Relaxed structures from a DFT study of gaseous AlCpH2; name: (cyclopentadienyl)dihydridoaluminium

They can include metastable forms and fragments. An ion may have rearranged or come apart. Learned potentials proposed many of the starting structures.

The cation of AlCpH2 (1 Al, 5 C and 7 H atoms, charge +1, doublet), relaxed in ωB97X-D3(BJ):
13
pbc="F F F"
Al -0.804 -0.901 -0.752
C 1.31 -0.205 -0.149
C 0.676 0.891 -0.73
C -0.489 1.239 0.101
C -0.544 0.343 1.17
C 0.608 -0.517 1.075
H 2.213 -0.702 -0.508
H 0.969 1.408 -1.646
H -1.189 2.051 -0.11
H -1.28 0.335 1.976
H 0.883 -1.3 1.786
H -1.538 -0.257 -1.985
H -0.817 -2.384 -0.227

The anion of AlCpH2 (1 Al, 5 C and 7 H atoms, charge -1, doublet), relaxed in ωB97X-D3(BJ):
13
pbc="F F F"
Al -0.326 -1.496 -1.372
C 0.973 -0.271 -0.194
C 0.657 1.064 -0.663
C -0.268 1.623 0.206
C -0.523 0.691 1.265
C 0.248 -0.444 1.049
H 1.909 -0.792 -0.425
H 1.044 1.513 -1.581
H -0.769 2.587 0.073
H -1.25 0.827 2.071
H 0.28 -1.34 1.673
H -1.844 -0.947 -1.308
H -0.131 -3.014 -0.794
